Relaxed structures: Pnma Ni3B(010) on P4/mmm Sr2Nb5O9(001)

4 cells of Ni3B(010) on 5 of Sr2Nb5O9(001), with [001] along [100]; the film is strained by +0.7% and −4.3% in the plane and +2.2% along its normal. The learned potential PET-MAD placed the film on the substrate, for up to three pairs of terminations. DFT then relaxed up to 6 Å on each side of the interface, with the rest of the substrate held and the rest of the film rigid, and the same atoms of each slab alone.

The interface (32 B, 25 Nb, 96 Ni, 45 O and 10 Sr atoms), relaxed in r2SCAN+rVV10:
208
Lattice="4.14 0 0 0 20.7001 0 0 0 38.4" pbc="T T F"
O 2.045 2.054 7.115
O 2.045 6.194 7.115
O 2.045 10.334 7.115
O 2.045 14.474 7.115
O 2.045 18.614 7.115
Sr 0.017 0.004 7.452
Sr 0.017 4.144 7.452
Sr 0.017 8.284 7.452
Sr 0.017 12.424 7.452
Sr 0.017 16.564 7.452
Nb 2.071 2.069 9.065
O 4.137 2.071 9.062
O 2.075 4.136 9.062
Nb 2.071 6.209 9.065
O 4.137 6.211 9.062
O 2.075 8.276 9.062
Nb 2.071 10.349 9.065
O 4.137 10.351 9.062
O 2.075 12.416 9.062
Nb 2.071 14.489 9.065
O 4.137 14.491 9.062
O 2.075 16.556 9.062
Nb 2.071 18.629 9.065
O 4.137 18.631 9.062
O 2.075 20.696 9.062
O 2.061 2.064 11.018
O 2.061 6.204 11.018
O 2.061 10.344 11.018
O 2.061 14.484 11.018
O 2.061 18.624 11.018
Sr 0.005 0.003 11.247
Sr 0.005 4.143 11.247
Sr 0.005 8.284 11.247
Sr 0.005 12.424 11.247
Sr 0.005 16.564 11.247
O 4.116 2.076 12.939
O 4.122 10.331 12.948
O 2.085 12.41 12.889
O 0.04 14.507 12.919
O 0.036 18.607 12.94
O 2.08 20.686 12.898
O 2.021 4.144 13.004
O 4.085 6.215 12.98
O 2.019 8.277 13.008
O 2.127 16.562 12.987
Nb 2.043 2.064 13.139
Nb 2.05 10.337 13.14
Nb 2.117 14.492 13.128
Nb 2.112 18.621 13.133
Nb 2.009 6.213 13.178
O 0.039 12.417 15.044
Nb 2.108 12.42 15.041
Nb 0.071 14.484 15.048
Nb 4.104 2.045 15.079
Nb 4.053 6.213 15.118
Nb 4.105 10.353 15.11
Nb 0.071 18.614 15.092
O 0.011 20.676 15.061
Nb 2.081 20.669 15.064
Nb 1.978 4.116 15.171
O 4.045 4.125 15.173
Nb 1.982 8.309 15.196
O 4.046 8.288 15.213
O 0.119 16.551 15.18
Nb 2.182 16.567 15.156
O 2.112 12.432 17.038
O 4.02 1.92 17.139
O 4.023 10.558 17.148
O 0.252 14.402 17.096
O 0.258 18.711 17.134
O 2.13 20.621 17.052
O 3.896 6.196 17.157
Nb 1.952 1.934 17.342
O 1.832 4.076 17.273
O 1.824 8.334 17.271
O 2.386 16.539 17.261
Nb 2.346 14.421 17.357
Nb 1.839 6.158 17.455
Nb 1.936 10.433 17.637
Nb 2.381 18.582 17.626
Ni 3.945 1.2 18.939
Ni 0.69 3.765 18.945
Ni 0.747 8.596 18.945
Ni 3.885 11.465 18.908
Ni 3.564 16.516 18.941
Ni 3.935 6.269 19.045
Ni 0.365 14.106 18.966
Ni 0.416 19.309 18.962
Ni 1.788 1.877 20.134
Ni 2.788 9.606 20.106
B 0.915 10.309 20.053
Ni 1.733 12.179 20.071
Ni 1.535 17.429 20.122
B 3.393 18.143 20.126
Ni 2.584 20.008 20.101
B 0.816 0.074 20.231
B 3.609 2.664 20.193
Ni 2.785 4.457 20.225
Ni 1.824 6.95 20.221
B 3.525 12.924 20.222
Ni 2.522 14.715 20.164
B 0.753 15.593 20.221
B 0.949 5.182 20.287
B 3.589 7.793 20.273
Ni 3.836 1.103 21.414
Ni 0.621 8.861 21.405
Ni 3.921 11.389 21.369
Ni 0.494 14.003 21.409
Ni 3.73 16.625 21.395
Ni 0.431 19.211 21.386
Ni 0.596 3.646 21.45
Ni 3.914 6.253 21.472
Ni 1.763 0.321 22.248
Ni 1.844 10.701 22.233
Ni 2.583 13.222 22.241
Ni 1.69 15.871 22.244
Ni 2.518 18.471 22.23
Ni 2.641 2.933 22.278
Ni 1.83 5.499 22.293
Ni 2.671 8.109 22.262
B 2.92 1.394 23.5
Ni 0.627 2.132 23.507
B 1.467 3.973 23.517
Ni 3.788 4.732 23.523
B 2.962 6.578 23.529
Ni 0.659 7.332 23.506
B 1.496 9.175 23.474
Ni 3.798 9.918 23.492
B 2.937 11.743 23.524
Ni 0.622 12.486 23.491
B 1.447 14.334 23.493
Ni 3.727 15.08 23.481
B 2.879 16.932 23.463
Ni 0.576 17.68 23.487
B 1.433 19.514 23.524
Ni 3.742 20.251 23.493
Ni 1.781 0.34 24.751
Ni 2.603 2.928 24.751
Ni 1.781 5.515 24.751
Ni 2.603 8.103 24.751
Ni 1.781 10.69 24.751
Ni 2.603 13.278 24.751
Ni 1.781 15.865 24.751
Ni 2.603 18.453 24.751
Ni 3.851 1.067 25.591
Ni 0.532 3.654 25.59
Ni 3.851 6.242 25.591
Ni 0.532 8.829 25.59
Ni 3.851 11.417 25.591
Ni 0.532 14.004 25.59
Ni 3.851 16.592 25.591
Ni 0.532 19.179 25.59
B 0.857 0.008 26.835
Ni 1.692 1.845 26.826
B 3.526 2.595 26.835
Ni 2.692 4.433 26.827
B 0.857 5.183 26.835
Ni 1.692 7.02 26.826
B 3.526 7.77 26.835
Ni 2.692 9.608 26.827
B 0.857 10.358 26.835
Ni 1.692 12.195 26.826
B 3.526 12.945 26.835
Ni 2.692 14.783 26.827
B 0.857 15.533 26.835
Ni 1.692 17.37 26.826
B 3.526 18.12 26.835
Ni 2.692 19.958 26.827
Ni 3.85 1.066 28.081
Ni 0.533 3.654 28.081
Ni 3.85 6.241 28.081
Ni 0.533 8.829 28.081
Ni 3.85 11.416 28.081
Ni 0.533 14.004 28.081
Ni 3.85 16.591 28.081
Ni 0.533 19.179 28.081
Ni 1.779 0.336 28.887
Ni 2.604 2.923 28.887
Ni 1.779 5.511 28.887
Ni 2.604 8.098 28.887
Ni 1.779 10.686 28.887
Ni 2.604 13.273 28.887
Ni 1.779 15.861 28.887
Ni 2.604 18.448 28.887
B 2.908 1.391 30.146
B 1.469 3.976 30.142
B 2.908 6.566 30.146
B 1.469 9.151 30.142
B 2.908 11.741 30.146
B 1.469 14.326 30.142
B 2.908 16.916 30.146
B 1.469 19.501 30.142
Ni 0.599 2.146 30.182
Ni 3.781 4.736 30.18
Ni 0.599 7.321 30.182
Ni 3.781 9.911 30.18
Ni 0.599 12.496 30.182
Ni 3.781 15.086 30.18
Ni 0.599 17.671 30.182
Ni 3.781 20.261 30.18
Ni 1.764 0.334 31.323
Ni 2.612 2.927 31.324
Ni 1.764 5.509 31.323
Ni 2.612 8.102 31.324
Ni 1.764 10.684 31.323
Ni 2.612 13.277 31.324
Ni 1.764 15.859 31.323
Ni 2.612 18.452 31.324

The strained slab of Pnma Ni3B(010) alone (32 B and 96 Ni atoms), relaxed in r2SCAN+rVV10:
128
Lattice="4.14 0 0 0 20.7001 0 0 0 25.6" pbc="T T F"
Ni 3.833 1.06 6.61
Ni 0.549 3.647 6.61
Ni 3.833 6.235 6.61
Ni 0.549 8.822 6.61
Ni 3.833 11.41 6.61
Ni 0.549 13.997 6.61
Ni 3.833 16.585 6.61
Ni 0.549 19.172 6.61
B 0.839 0 7.792
Ni 1.71 1.833 7.784
B 3.544 2.587 7.793
Ni 2.673 4.42 7.784
B 0.839 5.175 7.792
Ni 1.71 7.008 7.784
B 3.544 7.762 7.793
Ni 2.673 9.596 7.784
B 0.839 10.35 7.792
Ni 1.71 12.183 7.784
B 3.544 12.937 7.793
Ni 2.673 14.771 7.784
B 0.839 15.525 7.792
Ni 1.71 17.358 7.784
B 3.544 18.112 7.793
Ni 2.673 19.946 7.784
Ni 3.855 1.054 9.064
Ni 0.528 3.642 9.063
Ni 3.855 6.229 9.064
Ni 0.528 8.816 9.063
Ni 3.855 11.404 9.064
Ni 0.528 13.992 9.063
Ni 3.855 16.579 9.064
Ni 0.528 19.167 9.063
Ni 1.784 0.312 9.88
Ni 2.6 2.9 9.88
Ni 1.784 5.487 9.88
Ni 2.6 8.075 9.88
Ni 1.784 10.662 9.88
Ni 2.6 13.25 9.88
Ni 1.784 15.837 9.88
Ni 2.6 18.425 9.88
B 2.923 1.375 11.136
Ni 0.621 2.122 11.134
B 1.461 3.962 11.136
Ni 3.764 4.709 11.133
B 2.923 6.55 11.136
Ni 0.621 7.297 11.134
B 1.461 9.137 11.136
Ni 3.764 9.884 11.133
B 2.923 11.725 11.136
Ni 0.621 12.472 11.134
B 1.461 14.312 11.136
Ni 3.764 15.059 11.133
B 2.923 16.9 11.136
Ni 0.621 17.647 11.134
B 1.461 19.487 11.136
Ni 3.764 20.235 11.133
Ni 1.782 0.316 12.381
Ni 2.604 2.904 12.381
Ni 1.782 5.491 12.381
Ni 2.604 8.079 12.381
Ni 1.782 10.666 12.381
Ni 2.604 13.254 12.381
Ni 1.782 15.841 12.381
Ni 2.604 18.429 12.381
Ni 3.851 1.043 13.22
Ni 0.533 3.63 13.22
Ni 3.851 6.218 13.22
Ni 0.533 8.805 13.22
Ni 3.851 11.393 13.22
Ni 0.533 13.98 13.22
Ni 3.851 16.568 13.22
Ni 0.533 19.155 13.22
Ni 1.692 1.822 14.456
B 3.526 2.571 14.464
Ni 2.692 4.41 14.457
B 0.858 5.159 14.464
Ni 1.692 6.997 14.456
B 3.526 7.746 14.464
Ni 2.692 9.585 14.457
B 0.858 10.334 14.464
Ni 1.692 12.172 14.456
B 3.526 12.921 14.464
Ni 2.692 14.76 14.457
B 0.858 15.509 14.464
Ni 1.692 17.347 14.456
B 3.526 18.096 14.464
Ni 2.692 19.935 14.457
B 0.858 20.684 14.464
Ni 3.85 1.042 15.71
Ni 0.533 3.631 15.71
Ni 3.85 6.217 15.71
Ni 0.533 8.806 15.71
Ni 3.85 11.392 15.71
Ni 0.533 13.981 15.71
Ni 3.85 16.567 15.71
Ni 0.533 19.156 15.71
Ni 1.779 0.312 16.517
Ni 2.605 2.899 16.517
Ni 1.779 5.487 16.517
Ni 2.605 8.074 16.517
Ni 1.779 10.662 16.517
Ni 2.605 13.249 16.517
Ni 1.779 15.837 16.517
Ni 2.605 18.424 16.517
B 2.909 1.367 17.776
Ni 0.599 2.122 17.811
B 1.47 3.953 17.771
Ni 3.782 4.712 17.809
B 2.909 6.543 17.776
Ni 0.599 7.297 17.811
B 1.47 9.128 17.771
Ni 3.782 9.887 17.809
B 2.909 11.717 17.776
Ni 0.599 12.472 17.811
B 1.47 14.303 17.771
Ni 3.782 15.062 17.809
B 2.909 16.892 17.776
Ni 0.599 17.647 17.811
B 1.47 19.478 17.771
Ni 3.782 20.237 17.809
Ni 1.764 0.311 18.953
Ni 2.613 2.904 18.954
Ni 1.764 5.486 18.953
Ni 2.613 8.079 18.954
Ni 1.764 10.661 18.953
Ni 2.613 13.254 18.954
Ni 1.764 15.836 18.953
Ni 2.613 18.429 18.954

The interface (32 B, 25 Nb, 96 Ni, 45 O and 10 Sr atoms), relaxed in r2SCAN+rVV10:
208
Lattice="4.14 0 0 0 20.7001 0 0 0 38.4" pbc="T T F"
O 2.065 0.003 7.048
O 2.065 4.143 7.048
O 2.065 8.283 7.048
O 2.065 12.423 7.048
O 2.065 16.563 7.048
O 0.001 2.073 7.051
O 0.001 6.213 7.051
O 0.001 10.353 7.051
O 0.001 14.493 7.051
O 0.001 18.633 7.051
Nb 2.075 2.077 7.169
Nb 2.075 6.217 7.169
Nb 2.075 10.357 7.169
Nb 2.075 14.497 7.169
Nb 2.075 18.637 7.169
Nb 0.001 2.069 9.108
Nb 2.073 4.134 9.109
Nb 0.001 6.209 9.108
Nb 2.073 8.274 9.109
Nb 0.001 10.349 9.108
Nb 2.073 12.414 9.109
Nb 0.001 14.489 9.108
Nb 2.073 16.554 9.109
Nb 0.001 18.629 9.108
Nb 2.073 20.694 9.109
O 0.001 -0.001 9.232
O 0.001 4.139 9.232
O 0.001 8.279 9.232
O 0.001 12.419 9.232
O 0.001 16.559 9.232
Nb 2.072 2.071 11.149
Nb 2.072 6.21 11.149
Nb 2.072 10.351 11.149
Nb 2.072 14.491 11.149
Nb 2.072 18.631 11.149
O 2.07 0 11.298
O 0 2.07 11.298
O 2.07 4.14 11.298
O 0 6.21 11.298
O 2.07 8.28 11.298
O 0 10.35 11.298
O 2.07 12.42 11.298
O 0 14.49 11.298
O 2.07 16.56 11.298
O 0 18.63 11.298
Sr 0.008 0.003 13.079
Sr 0.007 4.143 13.114
Sr 4.13 8.264 13.094
Sr 4.128 12.442 13.101
Sr 0.003 16.553 13.114
O 2.046 1.972 13.206
O 2.103 6.28 13.22
O 2.095 10.353 13.23
O 2.088 14.43 13.226
O 2.035 18.734 13.207
O 2.081 4.128 14.953
O 2.067 16.582 14.963
O 4.133 2.066 15.129
Nb 2.091 18.634 15.148
O 4.118 18.645 15.125
Nb 2.106 2.078 15.151
O 0.025 6.205 15.154
Nb 2.065 6.19 15.173
O 2.037 8.258 15.233
O 0.001 10.352 15.152
Nb 2.021 10.354 15.182
O 2.023 12.448 15.236
O 0.004 14.503 15.163
Nb 2.046 14.517 15.184
O 2.11 0.005 15.262
Sr 0.233 0.006 17.03
Sr 0.074 4.126 17
Sr 3.946 8.317 17.017
Sr 3.92 12.378 17.042
Sr 0.018 16.607 16.986
O 1.947 2.27 17.057
O 2.196 5.898 17.087
O 2.22 10.35 17.089
O 2.158 14.814 17.097
O 1.913 18.45 17.058
Ni 1.809 2.44 18.925
Ni 2.4 5.415 18.931
Ni 2.331 15.326 18.939
Ni 1.731 18.261 18.922
Ni 2.285 10.337 18.957
Ni 1.583 7.744 19.173
Ni 1.591 12.959 19.151
Ni 2.536 20.676 19.199
B 1.407 4.079 20.013
B 2.724 16.977 20.043
Ni 3.689 3.412 20.171
Ni 0.416 5.886 20.23
Ni 3.585 8.565 20.244
B 2.724 11.842 20.223
Ni 0.441 16.327 20.175
Ni 3.696 18.812 20.223
Ni 0.514 0.767 20.253
B 2.858 1.525 20.346
B 1.26 9.28 20.3
Ni 0.395 11.134 20.251
Ni 3.611 13.654 20.256
B 1.316 19.643 20.317
B 2.809 6.742 20.357
B 1.234 14.464 20.364
Ni 1.64 2.636 21.389
Ni 2.425 5.114 21.405
Ni 2.48 15.542 21.404
Ni 1.685 18.04 21.4
Ni 2.425 10.345 21.456
Ni 1.616 12.893 21.549
Ni 1.587 7.743 21.558
Ni 2.511 20.661 21.566
Ni 3.707 1.867 22.302
Ni 0.362 4.434 22.325
Ni 3.663 6.967 22.337
Ni 0.364 9.614 22.326
Ni 0.405 14.788 22.313
Ni 3.744 17.368 22.318
Ni 0.438 19.894 22.335
Ni 3.684 12.17 22.354
B 3.407 0.314 23.554
Ni 1.549 1.073 23.555
B 0.699 2.906 23.572
Ni 2.528 3.643 23.553
B 3.369 5.472 23.603
Ni 1.536 6.215 23.571
B 0.689 8.069 23.566
Ni 2.535 8.819 23.575
B 3.367 10.652 23.599
Ni 1.54 11.4 23.586
B 0.707 13.253 23.577
Ni 2.551 14.015 23.56
B 3.405 15.845 23.565
Ni 1.572 16.58 23.553
B 0.729 18.407 23.607
Ni 2.562 19.151 23.572
Ni 3.706 1.837 24.822
Ni 0.388 4.425 24.822
Ni 3.706 7.012 24.822
Ni 0.388 9.6 24.822
Ni 3.706 12.187 24.822
Ni 0.388 14.775 24.822
Ni 3.706 17.362 24.822
Ni 0.388 19.95 24.822
Ni 1.635 2.563 25.662
Ni 2.457 5.151 25.662
Ni 1.635 7.739 25.662
Ni 2.457 10.326 25.662
Ni 1.635 12.914 25.662
Ni 2.457 15.501 25.662
Ni 1.635 18.089 25.662
Ni 2.457 20.676 25.662
Ni 0.476 0.755 26.898
B 2.782 1.505 26.906
Ni 3.616 3.342 26.898
B 1.31 4.092 26.906
Ni 0.476 5.93 26.898
B 2.782 6.68 26.906
Ni 3.616 8.517 26.898
B 1.31 9.267 26.906
Ni 0.476 11.105 26.898
B 2.782 11.855 26.906
Ni 3.616 13.692 26.898
B 1.31 14.442 26.906
Ni 0.476 16.28 26.898
B 2.782 17.03 26.906
Ni 3.616 18.867 26.898
B 1.31 19.617 26.906
Ni 1.634 2.563 28.152
Ni 2.457 5.151 28.152
Ni 1.634 7.738 28.152
Ni 2.457 10.326 28.152
Ni 1.634 12.913 28.152
Ni 2.457 15.501 28.152
Ni 1.634 18.088 28.152
Ni 2.457 20.676 28.152
Ni 3.703 1.833 28.959
Ni 0.389 4.42 28.959
Ni 3.703 7.008 28.959
Ni 0.389 9.595 28.959
Ni 3.703 12.183 28.959
Ni 0.389 14.77 28.959
Ni 3.703 17.358 28.959
Ni 0.389 19.945 28.959
B 3.393 0.298 30.213
B 0.693 2.888 30.218
B 3.393 5.473 30.213
B 0.693 8.063 30.218
B 3.393 10.648 30.213
B 0.693 13.238 30.218
B 3.393 15.823 30.213
B 0.693 18.413 30.218
Ni 1.566 1.058 30.251
Ni 2.523 3.643 30.253
Ni 1.566 6.233 30.251
Ni 2.523 8.818 30.253
Ni 1.566 11.408 30.251
Ni 2.523 13.993 30.253
Ni 1.566 16.583 30.251
Ni 2.523 19.168 30.253
Ni 3.688 1.831 31.395
Ni 0.397 4.424 31.395
Ni 3.688 7.006 31.395
Ni 0.397 9.599 31.395
Ni 3.688 12.181 31.395
Ni 0.397 14.774 31.395
Ni 3.688 17.356 31.395
Ni 0.397 19.949 31.395

The interface (32 B, 25 Nb, 96 Ni, 45 O and 10 Sr atoms), relaxed in r2SCAN+rVV10:
208
Lattice="4.14 0 0 0 20.7001 0 0 0 38.4" pbc="T T F"
O 2.045 2.054 7.19
O 2.045 6.194 7.19
O 2.045 10.334 7.19
O 2.045 14.474 7.19
O 2.045 18.614 7.19
Sr 0.017 0.004 7.527
Sr 0.017 4.144 7.527
Sr 0.017 8.284 7.527
Sr 0.017 12.424 7.527
Sr 0.017 16.564 7.527
Nb 2.071 2.069 9.14
O 4.137 2.071 9.137
O 2.075 4.136 9.137
Nb 2.071 6.209 9.14
O 4.137 6.211 9.137
O 2.075 8.276 9.137
Nb 2.071 10.349 9.14
O 4.137 10.351 9.137
O 2.075 12.416 9.137
Nb 2.071 14.489 9.14
O 4.137 14.491 9.137
O 2.075 16.556 9.137
Nb 2.071 18.629 9.14
O 4.137 18.631 9.137
O 2.075 20.696 9.137
O 2.061 2.064 11.094
O 2.061 6.204 11.094
O 2.061 10.344 11.094
O 2.061 14.484 11.094
O 2.061 18.624 11.094
Sr 0.005 0.003 11.322
Sr 0.005 4.143 11.322
Sr 0.005 8.284 11.322
Sr 0.005 12.424 11.322
Sr 0.005 16.564 11.322
O 4.134 2.057 13.024
O 2.087 4.134 12.962
O 0.027 6.219 13.001
O 2.1 8.279 13.014
O 0.018 10.336 13.009
O 2.069 12.416 12.972
O 4.117 14.498 13.031
O 2.025 16.565 13.082
O 4.102 18.628 13.063
O 2.04 20.691 13.066
Nb 2.064 2.059 13.22
Nb 2.102 6.21 13.202
Nb 2.09 10.343 13.204
Nb 2.045 14.491 13.229
Nb 2.031 18.63 13.263
O 0.033 4.146 15.133
Nb 2.101 4.154 15.12
Nb 0.053 6.208 15.141
Nb 2.069 12.391 15.137
O 4.138 12.4 15.147
Nb 4.133 2.081 15.177
O 0.067 8.272 15.236
Nb 2.134 8.277 15.185
Nb 0.035 10.337 15.158
Nb 4.103 14.467 15.178
Nb 4.079 18.634 15.21
Nb 2.026 0.028 15.262
O 4.092 0.012 15.278
Nb 2.004 16.533 15.255
O 4.07 16.546 15.29
O 2.145 4.187 17.089
O 2.073 12.341 17.105
O 0.006 2.267 17.24
O 0.188 6.123 17.232
O 2.201 8.252 17.211
O 0.131 10.4 17.226
O 1.928 0.052 17.285
O 4.051 14.285 17.261
O 1.862 16.519 17.33
O 4.023 18.642 17.264
Nb 2.3 6.206 17.587
Nb 1.981 14.359 17.566
Nb 1.946 18.625 17.648
Nb 2.063 2.162 17.676
Nb 2.252 10.294 17.669
Ni 4.096 3.074 19.098
Ni 0.311 10.92 19.141
Ni 3.925 13.522 19.147
Ni 0.799 16.263 19.11
Ni 0.704 0.515 19.191
Ni 0.437 5.697 19.169
Ni 4.033 18.75 19.197
Ni 3.782 8.37 19.252
Ni 1.978 3.92 19.932
Ni 2.761 1.348 20.024
Ni 2.555 6.484 20.013
Ni 1.724 9.2 20.028
Ni 2.442 11.694 19.964
Ni 1.837 14.272 20.014
Ni 2.804 16.917 20.054
Ni 1.944 19.395 20.084
B 1.576 0.281 21.221
Ni 0.736 2.121 21.203
Ni 3.849 4.669 21.223
Ni 0.628 7.283 21.236
B 2.93 8.058 21.184
Ni 3.751 9.915 21.245
Ni 0.61 12.463 21.229
B 2.985 13.228 21.191
Ni 3.879 15.073 21.173
B 1.587 15.821 21.218
B 3.022 2.854 21.276
B 1.486 5.43 21.251
B 1.456 10.64 21.346
Ni 0.749 17.636 21.251
B 3.075 18.385 21.339
Ni 3.89 20.225 21.261
Ni 2.681 1.331 22.514
Ni 1.862 3.925 22.488
Ni 2.65 6.511 22.478
Ni 1.825 9.074 22.516
Ni 2.642 11.733 22.491
Ni 1.879 14.278 22.481
Ni 2.691 16.84 22.535
Ni 1.879 19.467 22.526
Ni 0.609 0.605 23.339
Ni 3.931 3.182 23.331
Ni 0.59 5.766 23.328
Ni 3.904 8.353 23.337
Ni 0.587 10.947 23.333
Ni 3.938 13.545 23.33
Ni 0.611 16.107 23.335
Ni 3.939 18.701 23.341
B 3.602 1.659 24.587
Ni 1.766 2.412 24.588
B 0.926 4.246 24.587
Ni 2.762 4.998 24.588
B 3.602 6.834 24.587
Ni 1.766 7.587 24.588
B 0.926 9.421 24.587
Ni 2.762 10.173 24.588
B 3.602 12.009 24.587
Ni 1.766 12.762 24.588
B 0.926 14.596 24.587
Ni 2.762 15.348 24.588
B 3.602 17.184 24.587
Ni 1.766 17.937 24.588
B 0.926 19.771 24.587
Ni 2.762 20.523 24.588
Ni 0.605 0.596 25.838
Ni 3.923 3.184 25.839
Ni 0.605 5.771 25.838
Ni 3.923 8.359 25.839
Ni 0.605 10.946 25.838
Ni 3.923 13.534 25.839
Ni 0.605 16.121 25.838
Ni 3.923 18.709 25.839
Ni 2.674 1.323 26.678
Ni 1.853 3.91 26.678
Ni 2.674 6.498 26.678
Ni 1.853 9.085 26.678
Ni 2.674 11.673 26.678
Ni 1.853 14.26 26.678
Ni 2.674 16.848 26.678
Ni 1.853 19.435 26.678
B 1.523 0.265 27.913
Ni 0.691 2.1 27.933
B 3.003 2.852 27.914
Ni 3.836 4.686 27.932
B 1.523 5.44 27.913
Ni 0.691 7.275 27.933
B 3.003 8.027 27.914
Ni 3.836 9.861 27.932
B 1.523 10.615 27.913
Ni 0.691 12.45 27.933
B 3.003 13.202 27.914
Ni 3.836 15.036 27.932
B 1.523 15.79 27.913
Ni 0.691 17.625 27.933
B 3.003 18.377 27.914
Ni 3.836 20.211 27.932
Ni 2.7 1.328 29.149
Ni 1.827 3.916 29.149
Ni 2.7 6.503 29.149
Ni 1.827 9.091 29.149
Ni 2.7 11.678 29.149
Ni 1.827 14.266 29.149
Ni 2.7 16.853 29.149
Ni 1.827 19.441 29.149
Ni 0.646 0.627 30.089
Ni 3.881 3.215 30.089
Ni 0.646 5.802 30.089
Ni 3.881 8.39 30.089
Ni 0.646 10.977 30.089
Ni 3.881 13.565 30.089
Ni 0.646 16.152 30.089
Ni 3.881 18.74 30.089
B 3.503 1.641 31.085
B 1.025 4.228 31.084
B 3.503 6.816 31.085
B 1.025 9.403 31.084
B 3.503 11.991 31.085
B 1.025 14.578 31.084
B 3.503 17.166 31.085
B 1.025 19.753 31.084
Ni 1.732 2.421 31.238
Ni 2.794 5.011 31.238
Ni 1.732 7.596 31.238
Ni 2.794 10.186 31.238
Ni 1.732 12.771 31.238
Ni 2.794 15.361 31.238
Ni 1.732 17.946 31.238
Ni 2.794 20.536 31.238

The strained slab of Pnma Ni3B(010) alone (32 B and 96 Ni atoms), relaxed in r2SCAN+rVV10:
128
Lattice="4.14 0 0 0 20.7001 0 0 0 25.6" pbc="T T F"
Ni 0.501 0.558 6.829
Ni 4.027 3.147 6.829
Ni 0.499 5.734 6.828
Ni 4.025 8.323 6.829
Ni 0.497 10.911 6.829
Ni 4.028 13.495 6.829
Ni 0.498 16.085 6.829
Ni 4.031 18.67 6.829
Ni 2.592 1.365 7.447
Ni 1.936 3.953 7.447
Ni 2.59 6.54 7.446
Ni 1.934 9.131 7.448
Ni 2.588 11.715 7.446
Ni 1.936 14.304 7.446
Ni 2.589 16.892 7.445
Ni 1.94 19.478 7.445
B 1.539 0.264 8.727
B 2.99 2.852 8.728
B 1.538 5.44 8.728
B 2.988 8.027 8.726
B 1.537 10.616 8.731
B 2.989 13.202 8.726
B 1.539 15.79 8.728
B 2.99 18.377 8.727
Ni 0.7 2.112 8.786
Ni 3.829 4.7 8.786
Ni 0.699 7.288 8.786
Ni 3.828 9.875 8.786
Ni 0.699 12.464 8.788
Ni 3.829 15.05 8.786
Ni 0.7 17.638 8.787
Ni 3.83 20.225 8.787
Ni 2.675 1.334 10.004
Ni 1.854 3.922 10.004
Ni 2.675 6.51 10.004
Ni 1.854 9.096 10.004
Ni 2.676 11.685 10.004
Ni 1.854 14.272 10.004
Ni 2.676 16.859 10.004
Ni 1.854 19.447 10.004
Ni 0.607 0.595 10.847
Ni 3.922 3.182 10.846
Ni 0.607 5.77 10.846
Ni 3.922 8.357 10.847
Ni 0.608 10.945 10.846
Ni 3.923 13.533 10.847
Ni 0.607 16.12 10.847
Ni 3.922 18.708 10.847
B 3.603 1.656 12.093
Ni 1.767 2.409 12.094
B 0.927 4.243 12.093
Ni 2.763 4.995 12.094
B 3.603 6.831 12.093
Ni 1.767 7.584 12.094
B 0.927 9.418 12.093
Ni 2.763 10.17 12.094
B 3.603 12.006 12.093
Ni 1.767 12.759 12.094
B 0.927 14.593 12.093
Ni 2.763 15.345 12.094
B 3.603 17.181 12.093
Ni 1.767 17.934 12.094
B 0.927 19.768 12.093
Ni 2.763 20.52 12.094
Ni 0.606 0.593 13.345
Ni 3.924 3.181 13.345
Ni 0.606 5.768 13.345
Ni 3.924 8.356 13.345
Ni 0.606 10.943 13.345
Ni 3.924 13.531 13.345
Ni 0.606 16.118 13.345
Ni 3.924 18.706 13.345
Ni 2.675 1.32 14.184
Ni 1.854 3.907 14.184
Ni 2.675 6.495 14.184
Ni 1.854 9.082 14.184
Ni 2.675 11.67 14.184
Ni 1.854 14.257 14.184
Ni 2.675 16.845 14.184
Ni 1.854 19.432 14.184
B 1.524 0.262 15.419
Ni 0.692 2.097 15.439
B 3.004 2.849 15.42
Ni 3.837 4.683 15.438
B 1.524 5.437 15.419
Ni 0.692 7.272 15.439
B 3.004 8.024 15.42
Ni 3.837 9.858 15.438
B 1.524 10.612 15.419
Ni 0.692 12.447 15.439
B 3.004 13.199 15.42
Ni 3.837 15.033 15.438
B 1.524 15.787 15.419
Ni 0.692 17.622 15.439
B 3.004 18.374 15.42
Ni 3.837 20.208 15.438
Ni 2.701 1.325 16.655
Ni 1.828 3.913 16.655
Ni 2.701 6.5 16.655
Ni 1.828 9.088 16.655
Ni 2.701 11.675 16.655
Ni 1.828 14.263 16.655
Ni 2.701 16.85 16.655
Ni 1.828 19.438 16.655
Ni 0.647 0.624 17.595
Ni 3.882 3.212 17.595
Ni 0.647 5.799 17.595
Ni 3.882 8.387 17.595
Ni 0.647 10.974 17.595
Ni 3.882 13.562 17.595
Ni 0.647 16.149 17.595
Ni 3.882 18.737 17.595
B 3.505 1.638 18.591
B 1.026 4.225 18.59
B 3.505 6.813 18.591
B 1.026 9.4 18.59
B 3.505 11.988 18.591
B 1.026 14.575 18.59
B 3.505 17.163 18.591
B 1.026 19.75 18.59
Ni 1.733 2.418 18.744
Ni 2.795 5.008 18.744
Ni 1.733 7.593 18.744
Ni 2.795 10.183 18.744
Ni 1.733 12.768 18.744
Ni 2.795 15.358 18.744
Ni 1.733 17.943 18.744
Ni 2.795 20.533 18.744
